Relaxed structures from a DFT study of Nb on Mo's site in free-standing monolayer 2H-MoTe2

They can include metastable forms and reference structures, such as a clean host or a free molecule. Learned potentials proposed many of the starting structures, and made any amorphous part.

A slab (Mo35NbTe72, charge +2, net moment 1 μB), relaxed in r2SCAN+rVV10:
108
Lattice="21.2375 0 0 -10.6187 18.3922 0 0 0 20" pbc="T T F"
Te 3.535 2.041 8.222
Te 7.085 2.044 8.197
Te 10.623 2.045 8.197
Te 14.155 2.046 8.196
Te 17.701 2.043 8.208
Te 0.002 2.089 8.191
Te -1.771 5.128 8.193
Te 1.777 5.135 8.176
Te 5.312 5.11 8.202
Te 8.851 5.11 8.206
Te 12.391 5.11 8.202
Te 15.931 5.11 8.207
Te -3.539 8.181 8.196
Te 0.002 8.177 8.208
Te 3.544 8.178 8.204
Te 7.084 8.177 8.198
Te 10.622 8.173 8.198
Te 14.16 8.176 8.201
Te -5.301 11.236 8.194
Te -1.766 11.243 8.201
Te 1.772 11.244 8.198
Te 5.307 11.238 8.197
Te 8.851 11.236 8.199
Te 12.392 11.238 8.205
Te -7.069 14.298 8.21
Te -3.532 14.303 8.201
Te 0.004 14.303 8.196
Te 3.536 14.302 8.195
Te 7.08 14.299 8.214
Te 10.62 14.305 8.195
Te -8.807 17.35 8.177
Te -5.284 17.364 8.182
Te -1.765 17.371 8.207
Te 1.77 17.369 8.202
Te 5.299 17.371 8.202
Te 8.813 17.351 8.154
Mo 7.074 0.003 10
Mo 10.624 0.007 10
Mo 14.153 0.009 10
Mo -1.785 3.105 10
Mo 1.775 3.135 10
Mo 5.323 3.066 10
Mo 8.854 3.058 10
Mo 12.389 3.065 10
Mo 15.922 3.058 10
Mo -3.532 6.145 10
Mo 0.012 6.12 10
Mo 3.534 6.128 10
Mo 7.077 6.139 10
Mo 10.623 6.134 10
Mo 14.159 6.135 10
Mo -5.305 9.199 10
Mo -1.774 9.201 10
Mo 1.776 9.207 10
Mo 5.317 9.198 9.999
Mo 8.855 9.194 10
Mo 12.388 9.193 10
Mo -7.063 12.247 10
Mo 7.077 12.244 10
Mo -3.539 12.259 10
Mo 0.005 12.264 10
Mo 3.541 12.263 9.999
Mo 10.616 12.266 10
Mo -5.294 15.34 10
Mo -1.76 15.32 10
Mo 1.77 15.321 10
Mo 5.293 15.326 10
Mo 8.865 15.334 10
Mo 12.383 15.313 10
Mo -7.032 18.357 10
Mo 7.076 18.379 10
Nb 10.6 18.365 10
Te 3.535 2.041 11.778
Te 7.085 2.044 11.803
Te 10.622 2.045 11.803
Te 14.155 2.046 11.804
Te 17.701 2.043 11.792
Te 0.002 2.089 11.809
Te -1.771 5.128 11.807
Te 1.777 5.135 11.823
Te 5.312 5.111 11.797
Te 8.851 5.11 11.794
Te 12.391 5.11 11.798
Te 15.931 5.11 11.793
Te -3.538 8.181 11.803
Te 0.003 8.177 11.791
Te 3.544 8.178 11.795
Te 7.084 8.177 11.801
Te 10.622 8.173 11.802
Te 14.16 8.176 11.799
Te -5.301 11.236 11.805
Te -1.766 11.243 11.799
Te 1.773 11.244 11.801
Te 5.307 11.238 11.802
Te 8.851 11.236 11.8
Te 12.392 11.238 11.795
Te -7.069 14.298 11.79
Te -3.532 14.303 11.798
Te 0.005 14.303 11.803
Te 3.536 14.302 11.804
Te 7.08 14.299 11.785
Te 10.62 14.305 11.805
Te -8.807 17.35 11.823
Te -5.284 17.364 11.818
Te -1.765 17.371 11.793
Te 1.769 17.369 11.797
Te 5.298 17.371 11.798
Te 8.813 17.35 11.846

A slab (Mo35NbTe72, charge +2, net moment 3 μB), relaxed in r2SCAN+rVV10:
108
Lattice="21.2375 0 0 -10.6187 18.3922 0 0 0 20" pbc="T T F"
Te 3.537 2.041 8.184
Te 7.079 2.045 8.207
Te 10.62 2.047 8.195
Te 14.155 2.045 8.205
Te 17.704 2.043 8.217
Te 0.007 2.105 8.198
Te -1.776 5.143 8.172
Te 1.778 5.131 8.196
Te 5.31 5.109 8.21
Te 8.852 5.111 8.206
Te 12.391 5.11 8.199
Te 15.928 5.114 8.201
Te -3.541 8.178 8.203
Te 0.003 8.181 8.21
Te 3.545 8.184 8.201
Te 7.082 8.175 8.19
Te 10.621 8.174 8.205
Te 14.157 8.174 8.196
Te -5.306 11.237 8.206
Te -1.766 11.242 8.198
Te 1.768 11.243 8.194
Te 5.307 11.234 8.202
Te 8.851 11.242 8.212
Te 12.391 11.242 8.202
Te -7.062 14.29 8.184
Te -3.533 14.306 8.207
Te 0.003 14.304 8.199
Te 3.538 14.304 8.214
Te 7.061 14.288 8.187
Te 10.622 14.312 8.193
Te -8.787 17.336 8.176
Te 8.802 17.338 8.206
Te -5.288 17.369 8.195
Te -1.761 17.372 8.201
Te 1.766 17.375 8.202
Te 5.279 17.361 8.172
Mo 3.586 0.015 10
Mo 10.621 0.011 10
Mo 5.288 3.05 10
Mo 1.811 3.101 10
Mo 8.856 3.061 10
Mo 12.382 3.067 10
Mo 15.926 3.073 10
Mo -1.781 3.15 10
Mo -3.531 6.128 10
Mo -0.011 6.122 10
Mo 3.539 6.145 10
Mo 7.081 6.146 10
Mo 10.627 6.129 10
Mo 14.159 6.136 10
Mo -1.773 9.204 10
Mo 1.779 9.21 10.001
Mo 5.323 9.19 10.001
Mo 8.84 9.188 10
Mo 12.396 9.2 10
Mo 15.922 9.19 10
Mo 3.535 12.248 10.001
Mo -7.079 12.271 10
Mo -3.532 12.259 10
Mo 0.004 12.261 10.001
Mo 7.068 12.267 10.001
Mo 10.629 12.283 10
Mo -8.818 15.275 10
Mo -5.318 15.327 10
Mo -1.76 15.33 10
Mo 1.761 15.333 10.001
Mo 5.321 15.343 10.001
Mo 8.824 15.268 10
Nb -10.576 18.382 10
Mo -3.532 18.388 10
Mo 3.547 18.385 10
Mo 7 18.366 10
Te 3.536 2.041 11.816
Te 7.079 2.045 11.793
Te 10.621 2.047 11.806
Te 14.156 2.046 11.795
Te 17.704 2.044 11.783
Te 0.006 2.104 11.801
Te -1.776 5.143 11.828
Te 1.778 5.131 11.803
Te 5.31 5.108 11.79
Te 8.852 5.111 11.795
Te 12.391 5.11 11.801
Te 15.928 5.114 11.798
Te -3.542 8.178 11.797
Te 0.003 8.181 11.79
Te 3.545 8.184 11.8
Te 7.082 8.175 11.811
Te 10.621 8.174 11.796
Te 14.158 8.174 11.804
Te -5.307 11.237 11.794
Te -1.766 11.241 11.802
Te 1.768 11.243 11.807
Te 5.308 11.234 11.8
Te 8.851 11.242 11.788
Te 12.391 11.242 11.798
Te -7.062 14.29 11.816
Te -3.533 14.306 11.793
Te 0.002 14.304 11.802
Te 3.538 14.304 11.787
Te 7.062 14.289 11.814
Te 10.622 14.312 11.807
Te -8.787 17.337 11.823
Te 8.803 17.339 11.793
Te -5.289 17.369 11.804
Te -1.761 17.372 11.8
Te 1.767 17.375 11.799
Te 5.279 17.362 11.828

A slab (Mo35NbTe72, charge +1, net moment 2 μB), relaxed in r2SCAN+rVV10:
108
Lattice="21.2375 0 0 -10.6187 18.3922 0 0 0 20" pbc="T T F"
Te 3.539 2.042 8.21
Te 7.084 2.045 8.204
Te 10.62 2.045 8.2
Te 14.159 2.043 8.203
Te 17.704 2.043 8.22
Te 0.002 2.09 8.178
Te -1.772 5.128 8.191
Te 1.775 5.124 8.201
Te 5.312 5.112 8.205
Te 8.851 5.109 8.203
Te 12.391 5.11 8.208
Te 15.93 5.112 8.203
Te -3.539 8.179 8.206
Te 0.003 8.18 8.206
Te 3.542 8.18 8.201
Te 7.081 8.175 8.202
Te 10.621 8.175 8.206
Te 14.16 8.175 8.199
Te -5.303 11.238 8.204
Te -1.766 11.242 8.199
Te 1.769 11.242 8.202
Te 5.308 11.237 8.203
Te 8.849 11.239 8.204
Te 12.392 11.238 8.203
Te -7.066 14.294 8.197
Te -3.533 14.303 8.205
Te 0.002 14.303 8.2
Te 3.539 14.303 8.208
Te 7.068 14.294 8.194
Te 10.623 14.31 8.216
Te -8.807 17.348 8.168
Te 8.812 17.348 8.184
Te -5.294 17.368 8.202
Te -1.763 17.368 8.201
Te 1.768 17.371 8.206
Te 5.293 17.364 8.189
Mo 7.091 -0.001 10
Mo 10.617 0.005 10
Mo -1.765 3.11 10.001
Mo 1.778 3.092 10
Mo 5.314 3.067 10
Mo 8.855 3.065 10
Mo 12.388 3.06 10
Mo 15.922 3.072 10.001
Mo -3.535 6.133 10.001
Mo -0.004 6.133 10
Mo 3.543 6.142 10
Mo 7.083 6.134 10
Mo 10.618 6.131 10
Mo 14.165 6.138 10.001
Mo -1.767 9.205 10.001
Mo 1.776 9.202 10.001
Mo 5.312 9.194 10
Mo 8.847 9.196 10
Mo 12.397 9.196 10
Mo 15.924 9.195 10
Mo -7.073 12.258 10
Mo -3.531 12.259 10
Mo 0 12.262 10.001
Mo 3.538 12.256 10.001
Mo 7.075 12.261 10.001
Mo 10.622 12.256 10
Mo -8.819 15.318 10
Mo -5.305 15.323 10
Mo -1.761 15.325 10
Mo 1.765 15.325 10.001
Mo 5.312 15.332 10.001
Mo 8.821 15.302 10
Nb -10.602 18.39 10
Mo -7.06 18.382 10
Mo 3.543 18.389 10.001
Mo 7.038 18.371 10
Te 3.539 2.042 11.79
Te 7.084 2.044 11.796
Te 10.62 2.045 11.801
Te 14.159 2.043 11.798
Te 17.704 2.043 11.781
Te 0.003 2.089 11.822
Te -1.772 5.129 11.81
Te 1.775 5.124 11.8
Te 5.312 5.112 11.796
Te 8.851 5.109 11.797
Te 12.391 5.11 11.793
Te 15.93 5.112 11.799
Te -3.539 8.179 11.795
Te 0.003 8.18 11.795
Te 3.542 8.18 11.8
Te 7.081 8.175 11.799
Te 10.621 8.175 11.795
Te 14.16 8.175 11.802
Te -5.303 11.238 11.797
Te -1.766 11.242 11.802
Te 1.769 11.242 11.8
Te 5.309 11.237 11.798
Te 8.849 11.239 11.797
Te 12.392 11.238 11.798
Te -7.066 14.294 11.803
Te -3.533 14.304 11.796
Te 0.002 14.303 11.801
Te 3.539 14.303 11.793
Te 7.068 14.294 11.807
Te 10.623 14.31 11.785
Te -8.807 17.348 11.832
Te 8.812 17.348 11.817
Te -5.294 17.368 11.798
Te -1.763 17.369 11.799
Te 1.767 17.371 11.795
Te 5.293 17.364 11.812

A slab (Mo35NbTe72, charge +1), relaxed in r2SCAN+rVV10:
108
Lattice="21.2375 0 0 -10.6187 18.3922 0 0 0 20" pbc="T T F"
Te 3.548 2.042 8.202
Te 7.093 2.043 8.202
Te 10.622 2.041 8.209
Te 14.162 2.042 8.209
Te 17.713 2.035 8.234
Te 0.004 2.086 8.19
Te -1.771 5.132 8.188
Te 1.779 5.12 8.212
Te 5.314 5.106 8.212
Te 8.857 5.109 8.204
Te 12.397 5.104 8.217
Te 15.933 5.105 8.212
Te -3.535 8.172 8.217
Te 0.002 8.175 8.212
Te 3.544 8.18 8.197
Te 7.084 8.172 8.209
Te 10.623 8.167 8.204
Te 14.162 8.172 8.209
Te -5.301 11.232 8.206
Te -1.766 11.24 8.206
Te 1.773 11.237 8.211
Te 5.306 11.231 8.195
Te 8.854 11.236 8.208
Te 12.396 11.228 8.202
Te -7.073 14.295 8.218
Te -3.527 14.297 8.199
Te 0 14.3 8.205
Te 3.538 14.301 8.208
Te 7.075 14.292 8.212
Te 10.624 14.298 8.198
Te -8.808 17.347 8.152
Te 8.814 17.347 8.187
Te -5.297 17.37 8.217
Te -1.761 17.366 8.206
Te 1.774 17.367 8.216
Te 5.288 17.36 8.185
Mo 3.531 0.002 10.001
Mo 7.098 0.006 10.003
Mo 10.622 -0.002 10.006
Mo 14.172 -0.001 10.007
Mo -1.757 3.13 10.007
Mo 1.797 3.074 10.003
Mo 5.321 3.05 10.002
Mo 8.854 3.07 10.005
Mo 12.391 3.054 10.008
Mo 15.926 3.064 10.009
Mo -3.531 6.12 10.009
Mo -0.01 6.126 10.006
Mo 7.088 6.126 10.003
Mo 10.623 6.128 10.006
Mo 14.169 6.134 10.009
Mo 3.547 6.152 10.003
Mo -5.306 9.193 10.007
Mo -1.764 9.205 10.007
Mo 1.778 9.19 10.004
Mo 5.308 9.196 10.002
Mo 8.859 9.192 10.002
Mo 12.387 9.189 10.004
Mo 7.065 12.241 10
Mo 14.164 12.242 10.003
Mo -3.535 12.26 10.005
Mo 0.002 12.26 10.005
Mo 3.549 12.258 10.003
Mo 10.636 12.26 10
Mo -5.283 15.313 10.002
Mo -1.766 15.322 10.005
Mo 1.765 15.316 10.005
Mo 5.304 15.337 10.003
Mo 8.86 15.302 10
Mo 12.379 15.333 9.999
Mo 7.03 18.347 10.005
Nb -10.583 18.37 10.001
Te 3.548 2.041 11.801
Te 7.09 2.043 11.805
Te 10.619 2.041 11.805
Te 14.162 2.04 11.808
Te 17.715 2.032 11.78
Te 0.007 2.083 11.817
Te -1.768 5.131 11.828
Te 1.781 5.118 11.796
Te 5.314 5.106 11.793
Te 8.854 5.11 11.805
Te 12.394 5.105 11.799
Te 15.932 5.105 11.808
Te -3.535 8.173 11.8
Te 0.005 8.175 11.8
Te 3.546 8.18 11.809
Te 7.084 8.173 11.795
Te 10.621 8.169 11.804
Te 14.16 8.175 11.805
Te -5.303 11.236 11.804
Te -1.766 11.242 11.806
Te 1.775 11.237 11.797
Te 5.308 11.232 11.807
Te 8.854 11.238 11.792
Te 12.394 11.231 11.802
Te -7.075 14.297 11.784
Te -3.529 14.299 11.808
Te 0 14.3 11.805
Te 3.54 14.3 11.799
Te 7.077 14.291 11.789
Te 10.625 14.298 11.801
Te -8.808 17.346 11.848
Te 8.818 17.344 11.817
Te -5.299 17.37 11.786
Te -1.763 17.366 11.803
Te 1.773 17.366 11.797
Te 5.29 17.356 11.825

A slab (Mo35NbTe72, net moment 1 μB), relaxed in r2SCAN+rVV10:
108
Lattice="21.2375 0 0 -10.6187 18.3922 0 0 0 20" pbc="T T F"
Te 3.541 2.041 8.207
Te 7.085 2.042 8.204
Te 10.618 2.042 8.205
Te 14.159 2.041 8.205
Te 17.708 2.038 8.228
Te 0.004 2.087 8.186
Te -1.771 5.131 8.186
Te 1.776 5.122 8.206
Te 5.311 5.108 8.211
Te 8.851 5.109 8.205
Te 12.391 5.107 8.211
Te 15.93 5.109 8.205
Te -3.538 8.176 8.21
Te 0.003 8.178 8.209
Te 3.543 8.181 8.201
Te 7.081 8.174 8.208
Te 10.62 8.173 8.206
Te 14.159 8.175 8.205
Te -5.303 11.237 8.205
Te -1.767 11.241 8.204
Te 1.771 11.239 8.207
Te 5.306 11.235 8.201
Te 8.851 11.24 8.211
Te 12.392 11.236 8.204
Te -7.073 14.297 8.212
Te -3.532 14.301 8.202
Te 0 14.301 8.204
Te 3.538 14.301 8.209
Te 7.071 14.295 8.207
Te 10.622 14.306 8.207
Te -8.809 17.348 8.16
Te 8.813 17.347 8.186
Te -5.299 17.369 8.212
Te -1.765 17.366 8.205
Te 1.769 17.368 8.21
Te 5.289 17.361 8.186
Mo 7.093 0.002 10.001
Mo 10.619 0 10.001
Mo -1.761 3.125 10
Mo 1.788 3.084 10
Mo 5.316 3.057 10.001
Mo 8.851 3.067 10.001
Mo 12.388 3.058 10.001
Mo 15.921 3.069 10.001
Mo -3.533 6.126 10.001
Mo -0.009 6.13 10.001
Mo 3.542 6.148 10.001
Mo 7.083 6.13 10.001
Mo 10.619 6.131 10.001
Mo 14.165 6.135 10.001
Mo -5.309 9.196 10.001
Mo -1.767 9.203 10.001
Mo 1.776 9.196 10.001
Mo 5.308 9.197 10.002
Mo 8.852 9.194 10.001
Mo 12.388 9.194 10.001
Mo -7.073 12.248 10.001
Mo -3.534 12.26 10.001
Mo 0.001 12.261 10.002
Mo 3.543 12.256 10.002
Mo 7.066 12.252 10.002
Mo 10.629 12.261 10.001
Mo -8.844 15.328 10
Mo -5.293 15.317 10.001
Mo -1.766 15.322 10.001
Mo 1.765 15.32 10.002
Mo 5.304 15.336 10.001
Mo 8.842 15.303 10.001
Nb -10.592 18.378 10
Mo -7.077 18.388 10
Mo 3.547 18.389 10.001
Mo 7.032 18.355 10.001
Te 3.541 2.04 11.793
Te 7.084 2.042 11.798
Te 10.618 2.042 11.797
Te 14.159 2.042 11.798
Te 17.708 2.038 11.773
Te 0.004 2.087 11.814
Te -1.771 5.131 11.816
Te 1.776 5.121 11.795
Te 5.31 5.108 11.791
Te 8.851 5.109 11.797
Te 12.391 5.107 11.792
Te 15.93 5.109 11.797
Te -3.538 8.176 11.793
Te 0.003 8.177 11.794
Te 3.543 8.18 11.802
Te 7.081 8.174 11.795
Te 10.62 8.173 11.797
Te 14.159 8.175 11.797
Te -5.304 11.237 11.798
Te -1.767 11.241 11.799
Te 1.771 11.239 11.796
Te 5.306 11.235 11.802
Te 8.851 11.24 11.792
Te 12.392 11.236 11.799
Te -7.073 14.297 11.79
Te -3.532 14.301 11.801
Te 0 14.302 11.799
Te 3.538 14.302 11.794
Te 7.072 14.295 11.795
Te 10.622 14.306 11.794
Te -8.809 17.348 11.84
Te 8.814 17.347 11.815
Te -5.299 17.369 11.789
Te -1.765 17.367 11.798
Te 1.769 17.368 11.793
Te 5.29 17.361 11.816

A slab (Mo35NbTe72, charge +1, net moment 2 μB), relaxed in HSE06:
108
Lattice="21.0747 0 0 -10.5374 18.2512 0 0 0 20" pbc="T T F"
Te -8.73 17.206 8.148
Te 3.513 2.02 8.222
Te 7.03 2.03 8.212
Te 10.537 2.03 8.204
Te 14.045 2.025 8.208
Te 17.562 2.029 8.241
Te 0.001 2.076 8.202
Te -1.759 5.101 8.176
Te 1.759 5.087 8.205
Te 5.269 5.074 8.213
Te 8.781 5.069 8.211
Te 12.295 5.069 8.221
Te 15.807 5.075 8.208
Te -3.516 8.116 8.221
Te 0.003 8.116 8.217
Te 3.514 8.117 8.207
Te 7.025 8.111 8.211
Te 10.538 8.112 8.214
Te 14.048 8.111 8.202
Te 5.266 11.149 8.212
Te 12.295 11.149 8.214
Te -5.264 11.15 8.21
Te -1.753 11.155 8.205
Te 1.753 11.156 8.213
Te 8.776 11.152 8.211
Te -7.014 14.184 8.205
Te -3.509 14.194 8.22
Te 0.001 14.193 8.206
Te 3.511 14.193 8.219
Te 7.008 14.183 8.201
Te 10.544 14.197 8.225
Te -5.255 17.237 8.208
Te -1.751 17.236 8.209
Te 1.751 17.24 8.221
Te 5.239 17.224 8.176
Te 8.739 17.21 8.208
Mo 10.529 0.013 10.001
Mo 5.273 3.044 10
Mo 8.789 3.04 10.001
Mo 12.291 3.028 10.001
Mo -1.757 3.132 10
Mo 1.773 3.077 10
Mo 15.783 3.055 10.001
Mo -3.5 6.073 10.001
Mo -0.015 6.076 10
Mo 3.51 6.095 10.001
Mo 7.027 6.085 10.001
Mo 10.531 6.086 10.001
Mo 14.061 6.095 10.001
Mo -1.753 9.137 10.001
Mo 1.764 9.129 10.001
Mo 5.268 9.124 10.002
Mo 8.778 9.126 10.002
Mo 12.304 9.119 10.001
Mo 15.789 9.127 10.001
Mo -7.017 12.164 10.001
Mo -3.504 12.157 10.001
Mo -0.007 12.172 10.001
Mo 3.512 12.161 10.002
Mo 7.018 12.168 10.002
Mo 10.534 12.159 10.001
Mo -8.751 15.211 10
Mo -5.276 15.214 10
Mo -1.743 15.209 10.001
Mo 1.749 15.204 10.002
Mo 5.271 15.226 10.002
Mo 8.751 15.169 10.001
Nb -10.475 18.218 10
Mo -7.018 18.226 10
Mo -3.504 18.249 10
Mo 3.528 18.246 10.001
Mo 6.942 18.208 10.001
Te 3.512 2.02 11.778
Te 7.029 2.03 11.788
Te 10.537 2.03 11.798
Te 14.045 2.025 11.794
Te 17.562 2.029 11.76
Te 0.001 2.076 11.797
Te -1.759 5.101 11.824
Te 1.759 5.087 11.795
Te 5.268 5.073 11.788
Te 8.781 5.069 11.791
Te 12.295 5.069 11.781
Te 15.807 5.075 11.793
Te -3.516 8.115 11.78
Te 0.003 8.115 11.784
Te 3.514 8.116 11.795
Te 7.025 8.111 11.791
Te 10.538 8.112 11.789
Te 14.049 8.111 11.8
Te 5.266 11.149 11.792
Te 12.295 11.149 11.788
Te -5.264 11.15 11.792
Te -1.753 11.154 11.798
Te 1.752 11.156 11.791
Te 8.777 11.152 11.792
Te -7.015 14.184 11.796
Te -3.509 14.195 11.782
Te 0.001 14.193 11.797
Te 3.511 14.193 11.785
Te 7.009 14.183 11.802
Te 10.544 14.198 11.777
Te -5.255 17.237 11.793
Te -1.751 17.236 11.793
Te 1.751 17.24 11.782
Te 5.24 17.225 11.827
Te 8.739 17.21 11.793
Te -8.73 17.206 11.852

A slab (Mo35NbTe72, charge +1), relaxed in HSE06:
108
Lattice="21.0747 0 0 -10.5374 18.2512 0 0 0 20" pbc="T T F"
Te -8.742 17.214 8.126
Te 3.524 2.026 8.2
Te 7.036 2.033 8.204
Te 10.534 2.03 8.207
Te 14.048 2.028 8.205
Te 17.573 2.022 8.243
Te 0.009 2.073 8.21
Te -1.761 5.103 8.172
Te 1.763 5.084 8.218
Te 5.272 5.071 8.219
Te 8.784 5.074 8.205
Te 12.296 5.069 8.217
Te 15.806 5.072 8.207
Te -3.514 8.112 8.218
Te 0.001 8.115 8.216
Te 3.516 8.121 8.199
Te 7.026 8.111 8.213
Te 10.536 8.107 8.205
Te 14.046 8.114 8.207
Te 5.262 11.146 8.199
Te 12.294 11.142 8.204
Te -5.267 11.152 8.208
Te -1.758 11.16 8.206
Te 1.756 11.154 8.214
Te 8.782 11.15 8.219
Te -7.033 14.191 8.231
Te -3.51 14.194 8.203
Te -0.006 14.194 8.206
Te 3.51 14.193 8.215
Te 7.017 14.183 8.219
Te 10.545 14.186 8.197
Te -5.269 17.247 8.23
Te -1.755 17.237 8.209
Te 1.755 17.238 8.219
Te 5.239 17.225 8.172
Te 8.746 17.207 8.207
Mo 3.469 0.011 10
Mo 7.041 0.016 9.999
Mo 10.534 0.006 9.999
Mo 14.072 0 9.998
Mo 1.802 3.046 10
Mo 5.273 3.025 10
Mo 12.293 3.029 9.998
Mo 15.792 3.049 9.999
Mo -1.741 3.136 10
Mo 8.783 3.051 9.999
Mo -3.5 6.066 9.999
Mo -0.026 6.075 9.999
Mo 3.515 6.111 9.999
Mo 7.033 6.082 9.999
Mo 10.535 6.085 9.999
Mo 14.06 6.091 9.998
Mo -1.755 9.138 9.999
Mo 1.765 9.122 9.999
Mo 5.264 9.129 9.999
Mo 8.788 9.119 9.999
Mo 12.286 9.119 9.999
Mo 15.799 9.126 9.999
Mo 14.045 12.145 9.999
Mo -3.512 12.172 9.999
Mo -0.004 12.17 9.999
Mo 3.52 12.162 9.999
Mo 7.004 12.151 9.999
Mo 10.554 12.173 9.999
Mo -5.255 15.202 9.999
Mo -1.759 15.207 9.999
Mo 1.747 15.202 9.999
Mo 5.262 15.236 9.999
Mo 8.805 15.169 9.999
Mo 12.259 15.24 10
Nb -10.454 18.201 10
Mo 6.954 18.191 9.999
Te 3.524 2.026 11.8
Te 7.036 2.033 11.794
Te 10.534 2.03 11.79
Te 14.048 2.027 11.791
Te 17.572 2.022 11.755
Te 0.009 2.073 11.791
Te -1.761 5.103 11.827
Te 1.763 5.084 11.781
Te 5.272 5.071 11.78
Te 8.784 5.074 11.793
Te 12.296 5.069 11.78
Te 15.806 5.072 11.791
Te -3.514 8.113 11.779
Te 0.001 8.116 11.782
Te 3.516 8.121 11.799
Te 7.026 8.112 11.786
Te 10.536 8.107 11.793
Te 14.046 8.114 11.79
Te 5.262 11.146 11.799
Te 12.294 11.141 11.794
Te -5.267 11.152 11.789
Te -1.758 11.16 11.791
Te 1.756 11.154 11.784
Te 8.782 11.15 11.779
Te -7.033 14.191 11.768
Te -3.51 14.194 11.796
Te -0.006 14.194 11.792
Te 3.51 14.193 11.783
Te 7.018 14.183 11.778
Te 10.545 14.186 11.802
Te -5.268 17.247 11.77
Te -1.754 17.236 11.789
Te 1.755 17.238 11.778
Te 5.238 17.225 11.826
Te 8.746 17.206 11.792
Te -8.742 17.214 11.874

A slab (Mo35NbTe72, net moment 1 μB), relaxed in HSE06:
108
Lattice="21.0747 0 0 -10.5374 18.2512 0 0 0 20" pbc="T T F"
Te 3.516 2.023 8.213
Te 7.03 2.029 8.212
Te 10.534 2.029 8.213
Te 14.046 2.026 8.212
Te 17.567 2.025 8.244
Te 0.005 2.075 8.203
Te -1.759 5.102 8.18
Te 1.761 5.086 8.213
Te 5.268 5.071 8.22
Te 8.781 5.072 8.214
Te 12.294 5.07 8.221
Te 15.806 5.074 8.212
Te -3.513 8.115 8.22
Te 0.003 8.117 8.219
Te 3.515 8.119 8.209
Te 7.025 8.112 8.217
Te 10.536 8.111 8.215
Te 14.048 8.115 8.213
Te 5.264 11.148 8.21
Te 12.295 11.149 8.213
Te -5.265 11.153 8.214
Te -1.755 11.157 8.213
Te 1.756 11.155 8.217
Te 8.78 11.154 8.222
Te -7.021 14.188 8.221
Te -3.508 14.193 8.212
Te -0.001 14.194 8.213
Te 3.51 14.191 8.221
Te 7.013 14.183 8.215
Te 10.543 14.194 8.215
Te -8.736 17.21 8.151
Te -5.26 17.238 8.221
Te -1.753 17.235 8.214
Te 1.753 17.237 8.221
Te 5.24 17.224 8.182
Te 8.742 17.209 8.204
Mo 7.038 0.004 10.002
Mo 10.534 0.004 10.003
Mo 5.272 3.034 10.001
Mo 8.782 3.045 10.003
Mo 12.291 3.033 10.003
Mo -1.751 3.13 10
Mo 1.784 3.066 9.999
Mo 15.789 3.052 10.001
Mo -3.502 6.076 10.001
Mo -0.017 6.08 10.001
Mo 3.511 6.103 10.002
Mo 7.028 6.084 10.003
Mo 10.535 6.085 10.003
Mo 14.057 6.09 10.003
Mo -1.754 9.134 10.003
Mo 1.764 9.127 10.003
Mo 5.266 9.127 10.004
Mo 8.782 9.123 10.004
Mo 12.292 9.123 10.004
Mo 15.802 9.127 10.003
Mo -3.508 12.167 10.003
Mo -0.002 12.169 10.004
Mo 3.515 12.161 10.004
Mo 7.008 12.159 10.004
Mo 10.547 12.168 10.003
Mo 14.053 12.155 10.003
Mo -8.779 15.215 10.001
Mo -5.257 15.203 10.002
Mo -1.754 15.207 10.003
Mo 1.75 15.204 10.004
Mo 5.263 15.226 10.003
Mo 8.774 15.173 10.001
Nb -10.484 18.22 9.999
Mo -7.029 18.247 10
Mo 3.524 18.247 10.003
Mo 6.951 18.203 10.001
Te 3.515 2.023 11.787
Te 7.028 2.029 11.791
Te 10.534 2.029 11.792
Te 14.047 2.026 11.792
Te 17.568 2.025 11.757
Te 0.005 2.075 11.795
Te -1.759 5.101 11.821
Te 1.76 5.084 11.788
Te 5.267 5.07 11.784
Te 8.781 5.071 11.792
Te 12.295 5.069 11.785
Te 15.807 5.074 11.792
Te -3.513 8.114 11.784
Te 0.002 8.115 11.785
Te 3.515 8.118 11.797
Te 7.025 8.111 11.79
Te 10.536 8.111 11.792
Te 14.048 8.114 11.792
Te 5.264 11.148 11.798
Te -5.265 11.153 11.792
Te -1.755 11.156 11.794
Te 1.755 11.154 11.791
Te 8.781 11.155 11.786
Te 12.295 11.15 11.793
Te -7.022 14.189 11.782
Te -3.509 14.193 11.793
Te -0.002 14.194 11.794
Te 3.51 14.192 11.787
Te 7.015 14.184 11.79
Te 10.543 14.196 11.788
Te -8.736 17.211 11.849
Te -5.261 17.239 11.781
Te -1.754 17.235 11.792
Te 1.753 17.238 11.785
Te 5.241 17.225 11.823
Te 8.742 17.209 11.797
